Relaxed point defects in CsCdF3 (Pm-3m)

Each is one defect in a periodic cell, named by the atoms that it adds and removes. Nearby atoms may have rearranged, and its site needn't be the most stable one. Unless it was free, the lattice is the bulk crystal's, which may come from another functional.

One interstitial H atom (Cd10Cs10F30H, charge -1), relaxed in r2SCAN+rVV10:
51
Lattice="8.8992 0 -4.4496 4.4496 0 8.8992 0 -8.8992 4.4496" pbc="T T T"
Cs 6.633 -2.14 -2.177
F 8.923 -6.679 -0.008
Cd 8.901 -4.458 0.004
F 6.68 -4.436 -0.005
Cd 4.442 -4.343 -0.013
F 8.866 -2.207 0.028
F 4.616 -2.145 0.02
F 1.92 -1.278 0.016
Cd 0.159 -0.034 -0.003
F 8.925 -8.845 2.241
Cs 6.687 -6.671 2.204
F 0.03 -4.398 2.236
F 4.433 -4.364 2.211
F 8.929 -4.417 2.215
Cs 11.094 -2.162 2.18
Cs 6.657 -2.14 2.193
Cs 2.247 -2.252 2.448
F 6.723 -4.322 4.346
Cd 8.806 -8.863 4.443
Cd 4.129 -8.832 4.444
H 2.59 -7.926 4.427
F 4.829 -6.529 4.437
Cd 4.479 -4.405 4.448
Cd 8.923 -4.403 4.437
F 8.982 -2.168 4.374
F 6.568 -8.876 4.458
F 11.083 -8.833 4.496
F 8.85 -6.636 4.463
F 2.237 -4.481 4.495
F 11.118 -4.519 4.502
F 4.457 -2.174 4.486
Cs 6.743 -2.233 6.473
F 4.469 -8.885 6.733
F 8.893 -8.837 6.661
Cs 6.661 -6.644 6.662
Cs 11.147 -6.629 6.689
F 4.458 -4.371 6.677
F 8.902 -4.401 6.662
Cs 2.227 -6.579 6.797
F 11.203 -8.755 8.844
Cd 4.449 -8.821 8.912
F 6.708 -8.826 8.871
Cd 8.965 -8.826 8.875
F 4.46 -6.578 8.901
F 8.915 -6.585 8.874
F 6.672 -4.393 8.856
Cd 4.457 -4.314 8.901
F 3.908 -2.208 8.886
Cs 6.694 -6.542 10.983
F 8.946 -8.89 11.06
F 4.505 -8.809 11.104

One interstitial H atom (Cd10Cs10F30H, atomic moments summing to 0.6 μB), loosely relaxed in r2SCAN+rVV10:
51
Lattice="8.8992 0 -4.4496 4.4496 0 8.8992 0 -8.8992 4.4496" pbc="T T T"
F 8.909 -4.405 -2.221
Cs 6.65 -2.201 -2.214
F 8.975 -6.653 0.001
Cd 4.45 -4.381 -0.005
F 6.686 -4.441 -0.007
Cd 8.905 -4.423 -0.005
F 4.534 -2.187 0.004
F 8.923 -2.194 -0.002
F 1.85 -0.522 -0.035
F 8.902 -8.834 2.208
Cs 2.247 -6.613 2.218
Cs 6.671 -6.597 2.213
F 4.448 -4.386 2.22
F 8.91 -4.423 2.211
Cs 6.684 -2.183 2.213
Cs 11.094 -2.191 2.207
Cs 2.251 -2.23 2.286
F 6.781 -8.883 4.424
Cd 8.96 -8.857 4.431
F 8.901 -6.629 4.438
F 4.613 -6.52 4.446
F 11.117 -4.456 4.437
F 6.695 -4.368 4.413
Cd 8.907 -4.409 4.434
F 8.905 -2.186 4.408
H 2.737 -8.778 4.459
Cd 4.642 -8.793 4.453
F 2.232 -4.431 4.46
Cd 4.463 -4.357 4.45
F 4.441 -2.156 4.469
Cs 6.7 -2.239 6.595
F 4.533 -8.854 6.738
F 8.872 -8.842 6.654
Cs 2.269 -6.618 6.677
Cs 6.684 -6.602 6.684
Cs 11.104 -6.598 6.657
F 4.457 -4.375 6.68
F 8.901 -4.403 6.662
F 10.977 -8.758 8.844
F 2.244 -8.839 8.893
Cd 4.445 -8.823 8.93
F 6.639 -8.845 8.945
Cd 8.811 -8.844 8.875
Cd 13.101 -8.845 8.904
F 4.462 -6.593 8.909
F 8.849 -6.597 8.884
Cd 4.444 -4.373 8.902
F 6.666 -4.359 8.903
F 4.213 -2.183 8.901
F 8.937 -8.873 11.071
F 4.404 -8.817 11.143

One interstitial H atom (Cd20Cs20F60H, charge +1), relaxed in r2SCAN+rVV10:
101
Lattice="4.4496 8.8992 8.8992 8.8992 -4.4496 8.8992 4.4496 8.8992 -8.8992" pbc="T T T"
F 4.444 6.742 -4.593
F 6.651 8.918 -4.547
F 8.893 6.682 -4.449
F 4.433 4.498 -2.239
Cs 6.673 6.678 -2.231
F 8.881 8.889 -2.233
Cs 6.669 11.127 -2.219
F 4.437 2.24 -0.007
F 2.207 4.397 0.01
Cd 8.91 4.441 -0.002
Cd 4.454 4.465 -0.012
F 6.679 4.452 -0.012
F 11.177 4.46 0.015
F 4.427 6.677 -0.024
F 8.902 6.66 -0.005
F 11.139 8.836 0.009
F 6.668 8.888 -0.023
Cd 8.891 8.877 -0.009
F 8.91 11.081 -0.012
Cd 8.895 13.278 0.008
F 8.895 15.486 0.147
H 13.343 5.895 1.356
F 13.343 4.97 2.065
F 4.444 0.018 2.222
Cs 6.694 2.226 2.225
Cs 11.077 2.188 2.232
F 8.901 4.444 2.223
F 4.485 4.489 2.226
Cs 6.654 6.676 2.211
F 8.858 8.931 2.227
F 13.345 8.892 2.228
Cs 6.663 11.125 2.223
Cs 11.118 11.138 2.238
F 8.89 13.322 2.23
Cs 11.16 15.553 2.223
Cs 2.443 2.334 2.311
Cs 10.895 6.777 2.315
Cd 4.445 0.005 4.448
Cd 8.906 4.442 4.448
F 11.144 4.464 4.361
Cd 13.348 4.494 4.446
F 13.341 6.689 4.417
Cd 13.339 8.905 4.448
F 13.344 11.127 4.446
Cd 8.892 13.385 4.441
Cd 13.346 13.352 4.449
F 6.672 0.002 4.47
Cd 8.89 -0.008 4.475
F 11.115 0.026 4.473
F 4.479 2.237 4.483
F 8.904 2.213 4.491
F 6.685 4.447 4.454
F 2.23 4.462 4.458
Cd 4.466 4.472 4.466
F 4.449 6.688 4.464
F 8.866 6.684 4.476
F 6.66 8.903 4.451
Cd 8.873 8.931 4.463
F 11.104 8.92 4.46
F 8.886 11.152 4.466
F 11.116 13.377 4.453
Cs 6.64 -2.228 6.644
Cs 6.711 6.639 6.635
Cs 6.7 11.141 6.648
Cs 15.532 11.084 6.638
F 8.898 -0.14 6.732
Cs 6.672 2.219 6.677
Cs 11.122 2.243 6.672
F 13.343 4.448 6.652
F 4.451 4.473 6.688
F 8.919 4.455 6.664
Cs 11.117 6.698 6.682
F 8.863 8.911 6.685
F 13.341 8.901 6.672
Cs 11.114 11.137 6.675
F 13.37 13.345 6.678
Cd 4.444 8.688 8.708
Cd 8.898 0.042 8.931
F 8.903 2.246 8.879
F 6.672 4.444 8.889
Cd 8.898 4.47 8.894
F 11.119 4.462 8.878
Cd 13.344 4.454 8.87
F 8.872 6.696 8.888
F 13.341 6.678 8.884
F 6.609 8.917 8.902
Cd 8.877 8.916 8.901
F 11.109 8.915 8.895
Cd 13.335 8.897 8.903
F 15.566 8.89 8.893
F 13.37 11.125 8.897
F 8.889 -2.337 9.339
Cs 11.119 2.243 11.117
F 13.342 4.446 11.083
F 8.894 4.459 11.121
Cs 11.12 6.69 11.114
F 13.341 8.908 11.135
F 11.118 4.448 13.338
Cd 13.34 4.459 13.281
F 13.345 6.679 13.337
F 13.328 4.515 15.496

One interstitial H atom (Cd10Cs10F30H, charge +1), loosely relaxed in HSE06:
51
Lattice="8.8992 0 -4.4496 4.4496 0 8.8992 0 -8.8992 4.4496" pbc="T T T"
F 8.926 -2.163 -0.174
F 6.717 -0.002 -0.095
F 6.714 -4.494 0.013
Cd 8.913 -4.391 0.014
F 4.465 -2.238 -0.02
F 2.186 -0.018 -0.024
Cd 4.457 -0.019 -0.034
F 8.916 -6.793 0.439
H 8.915 -7.475 1.324
F 8.917 -8.372 2.046
F 4.425 -4.43 2.232
F 8.924 -4.422 2.204
Cs 2.296 -2.264 2.21
Cs 11.113 -2.254 2.186
Cs 6.694 -2.221 2.209
F 4.493 -0.026 2.167
F 8.96 -0.028 2.209
Cs 6.474 -6.582 2.309
F 2.223 -0.003 4.337
Cd 8.918 -8.86 4.444
F 8.919 -6.669 4.428
Cd 8.925 -4.455 4.432
F 6.688 -4.443 4.447
F 8.946 -2.234 4.432
Cd 4.479 -0.036 4.374
F 6.71 -0.039 4.412
Cd 8.942 -0.015 4.431
F 11.208 -0.016 4.443
F 4.442 -6.683 4.476
F 2.217 -4.494 4.468
Cd 4.457 -4.45 4.47
F 11.163 -4.461 4.452
F 4.443 -2.24 4.456
Cs 6.741 -2.279 6.625
Cs 6.726 -6.683 6.665
Cs 11.115 -6.689 6.66
Cs 2.463 -6.595 6.747
F 8.943 -4.464 6.664
F 4.494 -4.396 6.703
Cs 11.094 -2.264 6.669
F 8.908 -0.012 6.655
Cd 4.475 -0.235 8.695
F 4.515 -6.721 8.888
F 8.93 -6.691 8.895
Cd 4.493 -4.519 8.945
F 6.706 -4.478 8.901
Cd 8.925 -4.462 8.891
F 4.479 -2.324 9.091
F 4.441 -8.865 11.033
Cs 6.716 -6.709 11.099
F 4.47 -4.651 11.19

One interstitial H atom (Cd10Cs10F30H, atomic moments summing to 0.5 μB), relaxed in HSE06:
51
Lattice="8.8992 0 -4.4496 4.4496 0 8.8992 0 -8.8992 4.4496" pbc="T T T"
F 8.918 -2.173 -0.204
F 6.707 -0.009 -0.114
F 6.702 -4.492 0.026
Cd 8.915 -4.393 0.015
F 4.477 -2.243 -0.009
Cd 4.466 -0.02 -0.036
F 8.914 -6.733 0.478
H 8.909 -7.431 1.36
F 8.907 -8.317 2.106
F 4.405 -4.443 2.228
F 8.934 -4.37 2.214
Cs 2.301 -2.264 2.211
Cs 6.699 -2.223 2.204
Cs 11.122 -2.247 2.187
F 8.937 -0.051 2.19
F 4.52 -0.023 2.169
Cs 6.451 -6.59 2.297
F 2.23 -0.007 4.327
Cd 8.918 -8.862 4.424
Cd 8.928 -4.458 4.431
F 11.163 -4.476 4.445
F 6.689 -4.442 4.441
F 4.45 -2.247 4.441
F 8.939 -2.24 4.438
Cd 4.483 -0.04 4.365
F 6.716 -0.047 4.409
Cd 8.933 -0.019 4.42
F 2.233 -8.891 4.47
F 4.464 -6.676 4.481
F 8.92 -6.661 4.487
F 2.231 -4.493 4.464
Cd 4.463 -4.45 4.468
Cs 6.74 -2.273 6.628
F 8.884 -0.007 6.65
Cs 6.729 -6.685 6.663
Cs 11.112 -6.702 6.658
Cs 2.48 -6.593 6.746
F 4.501 -4.386 6.701
F 8.953 -4.45 6.664
Cs 11.087 -2.263 6.663
Cd 4.476 -0.233 8.707
F 11.162 -8.895 8.899
F 4.543 -6.722 8.866
F 8.909 -6.687 8.866
Cd 4.494 -4.529 8.944
F 6.711 -4.468 8.887
Cd 8.923 -4.463 8.888
F 4.478 -2.355 9.132
F 4.443 -8.882 11.003
Cs 6.712 -6.714 11.099
F 4.468 -4.691 11.189

One interstitial H atom (Cd10Cs10F30H, charge -1), loosely relaxed in HSE06:
51
Lattice="8.8992 0 -4.4496 4.4496 0 8.8992 0 -8.8992 4.4496" pbc="T T T"
Cs 6.629 -2.121 -2.18
F 8.911 -6.674 -0.002
Cd 8.904 -4.457 0.005
F 6.682 -4.434 0.001
Cd 4.444 -4.338 -0.014
F 8.87 -2.205 0.03
F 4.616 -2.144 0.012
F 1.917 -1.292 0.019
Cd 0.167 -0.029 -0.005
F 8.928 -8.847 2.243
Cs 6.678 -6.677 2.217
F 0.033 -4.4 2.236
F 4.422 -4.373 2.211
F 8.932 -4.418 2.214
Cs 6.645 -2.132 2.186
Cs 11.105 -2.146 2.195
Cs 2.258 -2.249 2.455
Cd 8.811 -8.861 4.445
Cd 4.125 -8.818 4.446
H 2.572 -7.929 4.425
F 4.827 -6.524 4.441
Cd 4.481 -4.409 4.448
Cd 8.917 -4.402 4.436
F 6.72 -4.316 4.351
F 8.983 -2.169 4.367
F 6.579 -8.875 4.462
F 11.092 -8.837 4.491
F 8.862 -6.636 4.46
F 2.241 -4.468 4.497
F 11.11 -4.521 4.499
F 4.457 -2.177 4.48
Cs 6.747 -2.236 6.455
Cs 6.657 -6.654 6.648
F 4.464 -8.88 6.736
F 8.892 -8.838 6.661
Cs 11.154 -6.64 6.695
F 4.455 -4.369 6.678
F 8.906 -4.402 6.661
Cs 2.232 -6.584 6.774
F 11.198 -8.747 8.849
Cd 4.455 -8.824 8.911
F 6.71 -8.827 8.865
Cd 8.968 -8.826 8.875
F 4.456 -6.581 8.9
F 8.913 -6.584 8.871
F 6.669 -4.408 8.851
Cd 4.45 -4.313 8.901
F 3.901 -2.208 8.894
Cs 6.696 -6.564 11.012
F 8.936 -8.885 11.059
F 4.519 -8.815 11.1
